Relaxed point defects in Ag2TeO3 (P21/c)

Each is one defect in a periodic cell, named by the atoms that it adds and removes. Nearby atoms may have rearranged, and its site needn't be the most stable one. Unless it was free, the lattice is the bulk crystal's, which may come from another functional.

Ag in place of one O atom (Ag33O47Te16, charge +1), loosely relaxed in r2SCAN:
96
Lattice="-9.5268 0 -6.9647 10.1233 0 -7.3198 0.2983 -10.4636 -7.1422" pbc="T T T"
Ag 1.82 -9.736 -16.978
Ag -2.89 -9.487 -17.001
Te 1.934 -6.255 -16.97
O -1.03 -6.373 -16.814
O -0.554 -10.183 -16.543
O 4.209 -10.118 -16.543
O -5.487 -10.137 -16.404
O 1.815 -7.677 -15.744
O 1.906 -4.887 -15.662
O -3.204 -7.657 -15.609
Ag 4.285 -7.849 -15.182
Ag -5.537 -7.92 -15.044
Ag -0.475 -7.836 -15.025
Ag -0.566 -4.393 -14.994
O 8.651 -9.233 -13.645
Ag 1.721 -5.914 -13.565
Ag 6.646 -5.817 -13.571
Te 6.776 -9.327 -13.478
Ag 1.701 -2.662 -13.51
O -1.257 -9.284 -13.396
Ag -3.207 -5.96 -13.366
Te -3.14 -9.427 -13.285
O 3.693 -9.254 -13.338
Te 1.798 -9.417 -13.158
O -6.136 -9.332 -13.213
Te -8.015 -9.547 -13.112
O 4.169 -5.483 -13.018
O -5.646 -5.402 -12.955
O -0.763 -5.515 -12.922
O 4.36 -2.684 -12.856
O -0.588 -2.73 -12.776
O 6.637 -7.831 -12.33
O 1.588 -7.783 -12.174
O -3.337 -7.968 -12.103
O 1.794 -0.413 -11.965
O -8.242 -8.077 -11.901
Ag 9.109 -7.702 -11.753
Ag 4.341 -7.715 -11.679
Te 4.121 -4.149 -11.686
O 7.241 -3.963 -11.745
Ag -0.76 -7.743 -11.595
Te -0.799 -4.188 -11.584
Te -5.717 -4.119 -11.58
O 2.241 -3.981 -11.596
Ag -5.621 -7.817 -11.452
O -2.684 -4.032 -11.5
Ag -0.747 -0.812 -11.459
Ag 4.271 -0.743 -11.487
Ag 1.688 -10.045 -10.265
Ag 1.595 -2.345 -10.066
Ag 6.455 -2.57 -10.041
Ag -3.411 -9.679 -9.854
Te 1.667 -6.404 -9.89
O 3.561 -6.388 -9.937
O -1.439 -6.403 -9.76
O -6.313 -6.332 -9.824
Te 6.614 -6.198 -9.819
Ag -3.335 -2.641 -9.761
Te -3.33 -6.285 -9.712
O -0.956 -10.126 -9.427
Ag -8.26 -2.716 -9.441
O 9.065 -2.474 -9.419
O 4.145 -2.44 -9.267
O -5.706 -2.483 -9.08
O -0.587 -2.508 -9.118
O 1.53 -8.044 -8.986
O -3.573 -7.73 -8.517
O 6.523 -4.849 -8.508
O -3.404 -4.908 -8.424
O 1.513 -5.338 -8.322
Te 8.849 -0.984 -8.268
O 6.963 -1.137 -8.171
Ag -0.713 -7.902 -8.077
Ag 4.105 -4.417 -8.053
Te 3.974 -0.982 -8.066
O -2.785 -1.208 -7.99
Te -0.899 -1.001 -8.012
Ag -1.008 -4.512 -7.946
Te -5.818 -0.997 -7.916
Ag -5.781 -4.46 -7.789
O 2.101 -1.17 -7.85
O -7.703 -1.075 -7.748
Ag 1.503 -3.319 -7.179
Ag 6.4 -2.617 -6.469
Ag 1.49 -6.413 -6.416
Ag -3.479 -2.621 -6.276
O -0.976 -5.471 -5.826
O -0.714 -2.656 -5.675
O 4.171 -2.589 -5.677
Ag 1.582 -1.533 -5.024
O 6.48 -0.148 -4.945
O -3.441 -0.298 -4.809
O 1.933 -3.831 -4.655
Te -0.991 -4.119 -4.513
Ag -1.007 -0.621 -4.371
Ag 4.226 -0.71 -4.284

Ag in place of one O atom (Ag33O47Te16, charge +3), relaxed in r2SCAN:
96
Lattice="-9.5268 0 -6.9647 10.1233 0 -7.3198 0.2983 -10.4636 -7.1422" pbc="T T T"
Ag 1.782 -9.954 -17.036
Ag -2.969 -9.645 -16.972
O -1.063 -6.485 -16.769
Te 1.94 -6.529 -16.668
O -0.452 -10.09 -16.434
O 4.002 -10.115 -16.449
O -3.308 -7.74 -15.737
O 1.821 -4.933 -15.728
Ag 4.706 -7.738 -15.087
Ag -5.557 -7.899 -15.008
Ag -0.827 -7.869 -15.006
O 2.386 -7.579 -15.012
Ag -0.646 -4.393 -15.017
Te 1.869 -8.999 -13.687
O 8.691 -9.264 -13.59
Ag 6.674 -5.846 -13.6
Te 6.818 -9.357 -13.442
O -1.281 -9.334 -13.355
Ag -3.224 -6.008 -13.401
Ag 1.664 -5.554 -13.388
Ag 1.632 -2.587 -13.375
Te -3.189 -9.473 -13.276
O -6.155 -9.343 -13.269
O 3.685 -9.254 -13.319
Te -8.037 -9.51 -13.146
O -0.766 -5.508 -12.965
O 4.173 -5.444 -13.03
O -5.699 -5.439 -12.943
O 4.381 -2.62 -12.877
O -0.736 -2.705 -12.774
O 1.54 -7.806 -12.305
O 6.654 -7.836 -12.325
O -3.38 -7.991 -12.127
O 1.773 -0.429 -12.051
O -8.229 -8.089 -11.895
Ag 9.143 -7.641 -11.797
Te 4.194 -4.09 -11.712
O 7.271 -3.946 -11.75
Ag -0.741 -7.833 -11.582
Ag 4.333 -7.714 -11.632
Te -5.718 -4.171 -11.552
Te -0.822 -4.2 -11.6
O 2.311 -3.962 -11.558
Ag -5.642 -7.813 -11.482
O -2.704 -4.146 -11.439
Ag -0.721 -0.77 -11.427
Ag 4.219 -0.687 -11.442
Ag 1.559 -9.944 -10.118
Ag 6.418 -2.625 -9.988
Ag -3.426 -9.728 -9.856
O -1.332 -6.375 -9.872
Te 1.686 -6.354 -9.889
O 3.582 -6.356 -9.882
Te 6.573 -6.245 -9.881
Ag 1.606 -2.561 -9.851
O -6.374 -6.445 -9.767
Te -3.219 -6.287 -9.771
Ag -3.3 -2.636 -9.784
Ag -8.247 -2.727 -9.652
O 3.814 -10.242 -9.614
O -0.732 -10.18 -9.517
O 9.081 -2.53 -9.417
O -0.594 -2.442 -9.187
O 4.026 -2.433 -9.218
O -5.625 -2.562 -9.108
O 1.516 -7.935 -8.881
O -3.322 -7.786 -8.59
O 6.471 -4.941 -8.526
O 1.449 -5.22 -8.406
O -3.308 -4.959 -8.436
O 7.006 -1.052 -8.3
Te 8.898 -1.014 -8.312
Ag 4.077 -4.48 -8.071
Ag -0.729 -7.871 -8.038
Ag -0.968 -4.431 -7.963
O -2.774 -1.158 -8.016
Te -5.895 -1.05 -8.014
Te -0.887 -1.004 -7.988
Te 3.963 -0.988 -7.993
Ag -5.74 -4.486 -7.801
O -7.757 -1.292 -7.847
O 2.13 -1.189 -7.536
Ag 1.557 -3.414 -7.014
Ag 1.498 -6.334 -6.404
Ag 6.419 -2.549 -6.436
Ag -3.464 -2.627 -6.304
O -0.931 -5.414 -5.869
O -0.654 -2.607 -5.58
O 4.225 -2.643 -5.642
Ag 1.5 -1.361 -5.127
O 6.46 -0.19 -4.92
O -3.505 -0.325 -4.782
O 1.936 -3.875 -4.614
Te -0.968 -4.138 -4.487
Ag -1.115 -0.746 -4.365
Ag 4.1 -0.735 -4.411

Ag in place of one O atom (Ag33O47Te16, charge -1), loosely relaxed in r2SCAN:
96
Lattice="-9.5268 0 -6.9647 10.1233 0 -7.3198 0.2983 -10.4636 -7.1422" pbc="T T T"
Ag 1.988 -9.856 -17.248
O -1.176 -6.373 -17.07
Te 1.978 -6.35 -17.08
Ag -2.939 -9.615 -16.95
O -5.401 -10.317 -16.589
O -0.428 -10.133 -16.545
O 4.12 -10.129 -16.165
O 1.953 -7.806 -15.872
O 1.871 -4.995 -15.768
O -3.295 -7.61 -15.692
Ag -0.401 -7.702 -15.397
Ag 4.397 -7.814 -15.1
Ag -0.531 -4.458 -15.104
O -0.895 -9.138 -13.788
Ag 6.571 -6.131 -13.639
Ag 1.687 -5.969 -13.632
O 8.473 -9.418 -13.498
Ag -3.131 -5.854 -13.47
Ag 1.658 -2.488 -13.504
Te 6.593 -9.535 -13.396
Te -8.079 -9.345 -13.41
Te 1.904 -9.446 -13.345
O 3.782 -9.332 -13.337
Te -2.705 -9.201 -13.252
Ag -5.435 -9.38 -13.152
O -5.658 -5.688 -12.98
O 4.016 -5.521 -13.026
O -0.597 -5.426 -12.978
O 4.243 -2.706 -12.998
O -0.666 -2.642 -12.773
O 6.425 -8.018 -12.26
O 1.625 -0.29 -12.288
O -8.4 -7.929 -12.154
O 1.73 -7.925 -12.219
O -2.603 -7.712 -12.106
Ag 9.045 -7.881 -11.764
Te 4.038 -4.123 -11.76
O 7.048 -4.096 -11.66
Ag 4.176 -7.706 -11.593
Te -5.665 -4.441 -11.586
Te -0.754 -4.128 -11.621
O 2.164 -3.894 -11.619
Ag -0.408 -7.716 -11.492
O -2.64 -4.137 -11.509
Ag -0.679 -0.676 -11.478
Ag 4.239 -0.731 -11.369
Ag -5.602 -8.418 -10.717
O 3.459 -6.134 -9.958
Ag 6.4 -2.524 -10.02
Ag -3.389 -9.926 -9.894
Ag 1.59 -9.631 -9.9
O -6.255 -6.374 -9.878
Te 6.472 -6.172 -9.935
Ag 1.476 -2.469 -9.868
Te 1.567 -6.072 -9.84
Te -3.191 -6.335 -9.702
Ag -3.327 -2.666 -9.737
O -1.304 -6.38 -9.608
O 9.097 -2.479 -9.426
O -0.984 -10.143 -9.301
O 4.069 -2.455 -9.33
O -0.869 -2.454 -9.223
O -5.594 -2.639 -9.117
O 1.449 -7.622 -8.774
O 6.539 -4.815 -8.629
Ag 3.921 -8.087 -8.54
O -3.45 -7.811 -8.546
O -3.406 -5.012 -8.365
O 1.499 -4.822 -8.439
Te 8.861 -1.048 -8.195
O 6.973 -1.244 -8.103
Ag 4.043 -4.504 -8.029
O -7.728 -1.198 -8.045
Te -5.834 -1.108 -8.039
Te -0.947 -0.958 -8.038
O -2.833 -0.932 -7.962
Ag -0.879 -7.965 -7.894
Ag -5.793 -4.658 -7.865
Ag -1 -4.379 -7.887
Te 3.9 -1.173 -7.933
O 2.023 -1.374 -7.799
Ag 1.308 -5.996 -6.437
Ag 6.316 -2.672 -6.374
Ag 1.286 -2.845 -6.242
O -1.18 -5.551 -5.845
O 4.042 -2.933 -5.77
O -1.022 -2.757 -5.653
Ag -3.616 -2.054 -5.699
O 6.262 -0.352 -4.878
O -2.671 -0.105 -4.866
O 1.551 -0.271 -4.821
O 1.968 -4.252 -4.479
Te -1.197 -4.237 -4.495
Ag 3.873 -1.051 -4.452
Ag -0.617 -0.8 -4.218
Ag 1.28 -2.74 -2.809

Ag in place of one O atom (Ag33O47Te16, charge +2, atomic moments summing to 0.9 μB), loosely relaxed in r2SCAN:
96
Lattice="-9.5268 0 -6.9647 10.1233 0 -7.3198 0.2983 -10.4636 -7.1422" pbc="T T T"
Ag 1.811 -9.75 -16.994
Ag -2.953 -9.539 -16.981
Te 1.929 -6.251 -16.947
O -0.983 -6.466 -16.722
O -0.559 -10.16 -16.557
O 4.17 -10.119 -16.552
O -5.551 -10.155 -16.515
O 1.9 -7.671 -15.694
O 1.902 -4.874 -15.654
O -3.21 -7.712 -15.572
Ag 4.301 -7.833 -15.233
Ag -0.356 -7.95 -14.996
Ag -5.54 -7.897 -14.991
Ag -0.556 -4.384 -15.001
O 8.63 -9.287 -13.635
Ag 6.652 -5.832 -13.568
Te 6.753 -9.337 -13.469
Ag 1.708 -5.869 -13.5
Ag 1.725 -2.639 -13.498
Te -3.137 -9.417 -13.274
O -1.246 -9.304 -13.344
O 3.676 -9.192 -13.339
Ag -3.202 -5.957 -13.339
Te 1.803 -9.381 -13.207
O -6.134 -9.313 -13.205
Te -8.016 -9.544 -13.105
O 4.151 -5.527 -13.027
O -5.675 -5.393 -12.967
O -0.696 -5.516 -12.928
O 4.362 -2.714 -12.885
O -0.572 -2.72 -12.793
O 6.652 -7.832 -12.325
O -3.333 -7.956 -12.097
O 1.538 -7.837 -12.147
O 1.818 -0.433 -11.979
O -8.25 -8.108 -11.857
Ag 9.11 -7.683 -11.778
O 7.246 -3.936 -11.767
Te 4.138 -4.176 -11.707
Ag 4.369 -7.711 -11.606
Te -0.777 -4.176 -11.601
Te -5.727 -4.105 -11.6
O 2.259 -4.015 -11.602
Ag -5.622 -7.779 -11.458
Ag -0.799 -7.728 -11.549
O -2.667 -4.053 -11.549
Ag -0.756 -0.774 -11.504
Ag 4.281 -0.757 -11.504
Ag 1.587 -10.028 -10.171
Ag 1.609 -2.331 -10.109
Ag 6.432 -2.612 -10.038
O 3.563 -6.385 -9.866
O -6.323 -6.281 -9.852
Ag -3.414 -9.648 -9.839
Te 1.669 -6.383 -9.832
Te 6.662 -6.26 -9.768
Ag -3.341 -2.663 -9.82
O -1.424 -6.397 -9.712
Te -3.314 -6.266 -9.686
O -0.857 -10.144 -9.465
Ag -8.235 -2.722 -9.483
O 9.099 -2.482 -9.431
O 4.07 -2.44 -9.259
O -0.57 -2.493 -9.185
O -5.691 -2.487 -9.106
O 1.498 -8.022 -8.937
O -3.58 -7.719 -8.5
O 6.559 -4.891 -8.477
O -3.397 -4.89 -8.401
O 1.494 -5.336 -8.263
O 6.973 -1.128 -8.254
Te 8.863 -0.995 -8.284
Ag 4.137 -4.459 -8.086
Te -0.914 -1.011 -8.057
Te 3.988 -0.97 -8.065
Ag -0.735 -7.898 -8.015
Ag -0.983 -4.452 -7.963
O -2.798 -1.226 -8.045
Te -5.824 -0.982 -7.981
Ag -5.783 -4.466 -7.798
O -7.701 -1.084 -7.789
O 2.119 -1.099 -7.74
Ag 1.57 -3.279 -7.28
Ag 6.412 -2.612 -6.503
Ag 1.499 -6.402 -6.337
Ag -3.487 -2.624 -6.316
O -0.963 -5.417 -5.865
O 4.172 -2.578 -5.71
O -0.689 -2.598 -5.629
Ag 1.51 -1.511 -5.051
O 6.427 -0.159 -4.937
O -3.481 -0.283 -4.788
O 1.923 -3.806 -4.658
Te -0.989 -4.107 -4.517
Ag -1.121 -0.703 -4.353
Ag 4.136 -0.736 -4.363

Ag in place of one Te atom (Ag33O48Te15, charge -3), relaxed in r2SCAN:
96
Lattice="-9.5268 0 -6.9647 10.1233 0 -7.3198 0.2983 -10.4636 -7.1422" pbc="T T T"
Ag -0.116 -7.843 -18.925
Ag 1.815 -9.553 -17.48
O -1.118 -6.637 -17.045
Te 1.973 -6.206 -17.023
Ag -3.041 -9.655 -16.944
O 4.42 -10.218 -16.564
O -0.796 -10.182 -16.457
O -5.325 -10.135 -16.409
O 1.802 -7.845 -16.055
O -3.331 -7.633 -15.643
Ag 4.245 -7.956 -15.358
O 1.732 -5.064 -15.387
Ag -0.494 -7.81 -15.089
Ag -0.509 -4.634 -15.06
Ag -5.664 -7.949 -14.894
O -5.279 -9.836 -13.6
O 8.514 -9.21 -13.638
Ag 6.492 -5.83 -13.6
O 3.683 -9.454 -13.544
Te 6.637 -9.381 -13.507
Ag 1.734 -6.22 -13.514
Te -3.016 -9.458 -13.382
Te 1.793 -9.473 -13.423
Ag -3.085 -5.987 -13.443
Ag 1.734 -2.421 -13.438
Ag -7.888 -9.309 -13.342
O -1.072 -9.072 -13.224
O 4.167 -5.389 -13.032
O -0.613 -2.888 -13.003
O -5.429 -5.416 -12.901
O -0.767 -5.669 -12.766
O 4.176 -2.595 -12.699
O 6.368 -7.898 -12.38
O -3.508 -8.045 -12.217
O 1.777 -8.039 -12.167
O 1.493 -0.518 -11.966
Ag -5.703 -7.863 -11.826
Ag 4.175 -7.815 -11.654
O 7.155 -4.023 -11.673
Ag 3.975 -0.356 -11.664
Te -0.763 -4.174 -11.631
Te 4.052 -4.131 -11.619
Ag -0.741 -0.515 -11.628
O -7.815 -7.387 -11.478
Te -5.654 -4.148 -11.507
O 2.175 -4.106 -11.497
O -2.646 -4.026 -11.475
Ag -0.731 -7.907 -11.364
Ag 1.547 -2.14 -10.237
Ag 1.624 -9.964 -10.02
Ag -3.345 -9.79 -9.96
Te 6.564 -6.274 -9.916
Ag 6.537 -2.632 -9.916
O 3.533 -6.371 -9.843
Te 1.65 -6.311 -9.808
O -1.327 -6.522 -9.655
Te -3.223 -6.348 -9.68
Ag -3.537 -2.747 -9.719
Ag -8.263 -2.659 -9.56
O -6.277 -6.096 -9.523
O -0.924 -10.088 -9.362
O 9.206 -2.402 -9.411
O 4.214 -2.573 -9.284
O -6.017 -2.459 -9.256
O -0.631 -2.555 -9.232
O 1.511 -7.946 -8.859
O 6.722 -4.894 -8.629
O -3.56 -7.799 -8.532
O -3.282 -4.963 -8.415
O 1.521 -5.218 -8.274
Te 8.941 -0.957 -8.212
O 7.062 -1.182 -8.132
Te -0.977 -1.116 -8.075
Te 3.992 -1.095 -8.112
Ag 4.051 -4.452 -7.985
O -2.838 -1.444 -7.96
O 2.109 -1.227 -8.03
Ag -0.851 -4.504 -7.911
Te -5.805 -0.964 -7.89
Ag -0.559 -7.913 -7.82
Ag -6.006 -4.269 -7.78
O -7.682 -0.762 -7.726
Ag 1.59 -6.345 -6.391
Ag 1.458 -2.709 -6.422
Ag 6.376 -2.588 -6.394
Ag -3.655 -2.598 -6.12
O -1.158 -5.581 -5.815
O -0.846 -2.797 -5.692
O 4.15 -2.635 -5.645
O 1.387 -0.383 -5
O 6.441 -0.221 -5.002
O -3.26 -0.329 -4.904
O 1.992 -4.04 -4.618
Te -1.089 -4.236 -4.507
Ag 3.939 -0.694 -4.37
Ag -0.965 -0.775 -4.35

Ag in place of one Te atom (Ag33O48Te15, charge -2, atomic moments summing to 0.9 μB), loosely relaxed in r2SCAN:
96
Lattice="-9.5268 0 -6.9647 10.1233 0 -7.3198 0.2983 -10.4636 -7.1422" pbc="T T T"
Ag 1.804 -9.529 -17.499
Te 1.963 -6.262 -17.059
O -1.116 -6.593 -17.015
Ag -3.02 -9.654 -16.928
O 4.349 -10.199 -16.597
O -0.717 -10.197 -16.548
O -5.33 -10.138 -16.378
O 1.806 -7.879 -16.055
O -3.32 -7.634 -15.647
O 1.727 -5.105 -15.494
Ag 4.258 -7.915 -15.303
Ag -0.507 -7.803 -15.093
Ag -0.528 -4.595 -15.063
Ag -5.634 -7.957 -14.899
O -5.284 -9.847 -13.567
O 8.526 -9.238 -13.581
Ag 6.502 -5.853 -13.606
O 3.682 -9.429 -13.542
Te 6.64 -9.386 -13.493
Ag 1.73 -6.177 -13.541
Ag -3.11 -5.968 -13.459
Te 1.791 -9.459 -13.413
Te -2.99 -9.447 -13.376
Ag 1.742 -2.391 -13.399
Ag -7.795 -9.328 -13.266
O -1.055 -9.07 -13.241
O 4.145 -5.377 -13.076
O -5.473 -5.427 -12.892
O -0.569 -2.843 -12.912
O -0.754 -5.634 -12.83
O 4.206 -2.575 -12.699
O 6.38 -7.899 -12.367
O -3.464 -8.014 -12.229
O 1.763 -8.005 -12.184
Ag 9.28 -7.796 -11.922
O 1.396 -0.508 -11.884
Ag -5.648 -7.827 -11.794
Ag 4.171 -7.798 -11.661
Te 4.059 -4.131 -11.651
O 7.15 -4.03 -11.709
Ag -0.831 -0.701 -11.678
Te -0.764 -4.204 -11.612
Ag 4.063 -0.353 -11.649
O -7.86 -7.597 -11.546
Te -5.68 -4.148 -11.507
O 2.177 -4.071 -11.541
O -2.649 -4.035 -11.493
Ag -0.704 -7.887 -11.378
Ag 1.614 -2.183 -10.217
Ag 1.627 -9.954 -9.994
Ag 6.528 -2.627 -9.952
Ag -3.33 -9.753 -9.947
Te 6.552 -6.261 -9.913
O 3.537 -6.365 -9.845
Te 1.654 -6.309 -9.781
Te -3.211 -6.356 -9.67
Ag -3.542 -2.745 -9.722
O -1.318 -6.532 -9.647
O -6.282 -6.184 -9.612
Ag -8.275 -2.631 -9.554
O 9.192 -2.428 -9.397
O -0.929 -10.104 -9.339
O -0.612 -2.556 -9.278
O 4.217 -2.554 -9.289
O -6.047 -2.459 -9.224
O 1.516 -7.942 -8.832
O 6.678 -4.876 -8.63
O -3.555 -7.804 -8.518
O -3.29 -4.964 -8.413
O 1.54 -5.205 -8.254
Te 8.925 -0.981 -8.2
O 7.047 -1.211 -8.119
Te -0.938 -1.105 -8.127
Te 3.983 -1.071 -8.127
Ag 4.048 -4.448 -7.988
O -2.806 -1.396 -8.013
O 2.104 -1.232 -8.029
Ag -0.848 -4.479 -7.928
Te -5.799 -0.966 -7.86
Ag -0.548 -7.955 -7.792
Ag -5.996 -4.3 -7.822
O -7.677 -0.753 -7.64
Ag 1.581 -6.355 -6.371
Ag 1.447 -2.704 -6.405
Ag 6.344 -2.632 -6.405
Ag -3.618 -2.556 -6.145
O -1.115 -5.563 -5.837
O -0.859 -2.771 -5.704
O 4.101 -2.636 -5.652
O 1.398 -0.357 -4.975
O 6.391 -0.235 -4.993
O -3.244 -0.304 -4.881
O 1.963 -4.067 -4.593
Te -1.089 -4.216 -4.525
Ag 3.93 -0.688 -4.35
Ag -0.948 -0.764 -4.339

Te in place of one O atom (Ag32O47Te17, charge +2), loosely relaxed in r2SCAN:
96
Lattice="-9.5268 0 -6.9647 10.1233 0 -7.3198 0.2983 -10.4636 -7.1422" pbc="T T T"
Ag -0.427 -7.827 -18.662
Ag 1.914 -9.758 -17.149
O -1.082 -6.326 -17.014
Ag -2.837 -9.523 -16.887
Te 2.033 -6.394 -16.921
O -5.252 -10.297 -16.555
O 4.314 -10.129 -16.613
O -0.469 -10.13 -16.524
O 2.14 -4.974 -15.687
O 1.77 -7.791 -15.63
O -3.095 -7.595 -15.587
Ag -0.584 -7.808 -15.153
Ag 4.588 -7.789 -15.167
Ag -0.592 -4.434 -15.001
Te 1.824 -9.202 -13.608
O 3.698 -9.205 -13.573
Ag 6.661 -6.077 -13.588
Ag 1.635 -5.698 -13.525
Ag 1.674 -2.605 -13.537
O 8.542 -9.369 -13.42
O -1.187 -9.309 -13.368
O -6.135 -9.223 -13.398
Ag -3.097 -5.979 -13.422
Te 6.658 -9.501 -13.345
Te -3.079 -9.397 -13.309
Te -7.999 -9.502 -13.223
O 4.059 -5.544 -12.971
O 4.37 -2.742 -12.961
O -5.454 -5.49 -12.947
O -0.733 -5.464 -12.936
O -0.616 -2.652 -12.805
O 1.636 -7.799 -12.38
O 6.409 -7.984 -12.243
O -3.232 -7.989 -12.059
O 1.911 -0.42 -12.129
O -8.258 -8.117 -11.949
O 7.132 -4.153 -11.678
Te 4.105 -4.141 -11.716
Ag -0.618 -7.773 -11.576
Ag 4.108 -7.689 -11.64
Te -0.796 -4.111 -11.608
O 2.225 -3.93 -11.603
Ag 4.278 -0.752 -11.614
Ag -5.552 -7.91 -11.546
Te -5.654 -4.292 -11.518
O -2.684 -4.013 -11.52
Ag -0.66 -0.73 -11.467
Ag 6.43 -2.615 -10.049
Ag 1.541 -2.404 -10.036
Ag -3.498 -9.737 -9.858
O -1.289 -6.328 -9.855
Te 6.557 -6.18 -9.894
Ag 1.46 -9.381 -9.786
O -6.226 -6.624 -9.775
O 3.482 -6.284 -9.767
Te -3.165 -6.299 -9.716
Te 1.607 -6.068 -9.664
Ag -3.294 -2.682 -9.701
O -1.119 -10.261 -9.591
Ag -8.181 -2.894 -9.457
O 9.069 -2.569 -9.4
O 4.166 -2.475 -9.329
O -0.709 -2.48 -9.188
O -5.587 -2.61 -8.989
O 6.541 -4.817 -8.603
O -3.243 -7.765 -8.514
O 1.324 -7.586 -8.546
Ag 4.067 -8.074 -8.357
O -3.256 -4.973 -8.367
Te 8.818 -1.033 -8.329
O 1.587 -4.851 -8.236
Te 3.954 -1.011 -8.151
O 6.953 -1.233 -8.14
O 2.068 -1.139 -8.089
Ag 4.107 -4.358 -7.974
O -2.768 -1.083 -7.97
Te -0.88 -0.988 -8.034
Ag -0.897 -7.925 -7.889
Ag -0.918 -4.359 -7.855
Te -5.756 -1.056 -7.939
Ag -5.597 -4.661 -7.761
O -7.639 -1.105 -7.842
Ag 1.454 -2.962 -6.602
Ag 6.325 -2.782 -6.54
Ag -3.504 -2.689 -6.333
Ag 1.478 -6.14 -6.233
O -1.033 -5.503 -5.854
O -1.05 -2.706 -5.661
O 4.049 -2.705 -5.625
O -3.485 -0.346 -4.899
O 6.292 -0.304 -4.797
O 1.988 -4.331 -4.533
Te -1.106 -4.223 -4.477
Ag -1.296 -0.879 -4.41
Te 1.412 -0.871 -4.411
Ag 4.125 -0.963 -4.312

Te in place of one O atom (Ag32O47Te17, charge +4), loosely relaxed in r2SCAN:
96
Lattice="-9.5268 0 -6.9647 10.1233 0 -7.3198 0.2983 -10.4636 -7.1422" pbc="T T T"
Te 1.865 -7.891 -18.638
O -1.099 -6.41 -17.065
Ag 1.948 -10.004 -16.959
Ag -2.917 -9.658 -17.021
O 4.21 -10.253 -16.788
O -0.319 -10.156 -16.671
O -5.337 -10.09 -16.531
Te 1.953 -5.633 -16.323
O -3.038 -7.73 -15.613
Ag 4.198 -7.852 -15.245
Ag -0.502 -7.756 -15.064
O 1.736 -7.093 -15.143
Ag -5.387 -7.952 -15.048
Ag -0.644 -4.445 -15.042
O 2.478 -4.358 -15.007
Te -7.911 -9.884 -13.552
Ag 6.827 -6.152 -13.562
Ag 1.7 -2.785 -13.557
Te 6.589 -9.564 -13.48
O 8.494 -9.384 -13.51
O 3.673 -9.296 -13.491
O -6.065 -9.476 -13.388
Ag -3.22 -5.918 -13.45
Te 1.798 -9.454 -13.293
Te -3.047 -9.387 -13.276
O -1.171 -9.216 -13.289
Ag 1.802 -5.988 -13.039
O -0.748 -5.575 -13.031
O 4.471 -5.585 -13
O 4.49 -2.77 -12.993
O -5.92 -5.623 -12.818
O -0.618 -2.788 -12.842
O 1.79 -0.735 -12.392
O 6.431 -8.125 -12.233
O -3.384 -7.875 -12.165
O 1.635 -8.114 -11.966
Ag 8.715 -7.931 -11.755
O 7.206 -4.136 -11.844
Ag -5.58 -7.79 -11.678
Ag 4.155 -7.701 -11.685
Te -0.783 -4.265 -11.672
Te 4.312 -4.193 -11.745
Ag 4.309 -0.863 -11.667
O 2.417 -4.165 -11.635
Ag -0.704 -0.815 -11.614
Te -5.786 -4.188 -11.541
O -2.67 -4.155 -11.533
Ag -0.725 -7.821 -11.436
Ag 6.498 -2.705 -10.077
Ag -3.322 -2.572 -9.969
Ag 1.505 -9.659 -9.947
Ag -3.381 -9.601 -9.855
Te 6.545 -6.291 -9.874
Ag 1.623 -2.835 -9.918
O -1.427 -6.457 -9.708
O 3.55 -6.406 -9.718
Te -3.304 -6.256 -9.669
Te 1.666 -6.253 -9.636
O -0.979 -10.219 -9.442
O -6.353 -6.024 -9.416
O 9.11 -2.575 -9.415
O -0.664 -2.488 -9.353
O 4.202 -2.586 -9.308
O -5.682 -2.407 -9.294
O 6.53 -4.909 -8.585
O -3.61 -7.726 -8.504
O 1.393 -7.733 -8.49
O -3.292 -4.917 -8.31
O 1.608 -4.919 -8.294
Te 8.802 -1.087 -8.281
O 6.927 -1.268 -8.189
O 2.073 -1.199 -8.165
O -2.75 -1.066 -8.195
Te 3.973 -1.072 -8.223
Te -0.858 -1.022 -8.178
Te -5.65 -0.968 -8.083
Ag -0.935 -4.342 -7.995
Ag -0.945 -7.954 -7.921
Ag 4.112 -4.517 -7.94
Ag -5.429 -4.409 -7.799
O -7.594 -0.904 -7.845
Ag 6.301 -2.722 -6.431
Ag 1.405 -2.592 -6.384
Ag 1.359 -5.997 -6.292
Ag -3.351 -2.475 -6.279
O -0.887 -5.495 -5.97
O 3.962 -2.825 -5.885
O -0.88 -2.692 -5.686
O 6.256 -0.439 -5.014
O 1.545 -0.414 -4.907
O -3.427 -0.212 -4.749
Te -1.036 -4.209 -4.552
Ag 3.903 -0.795 -4.525
O 1.89 -3.911 -4.401
Ag -1.011 -0.781 -4.364
Ag 1.23 -2.229 -2.914
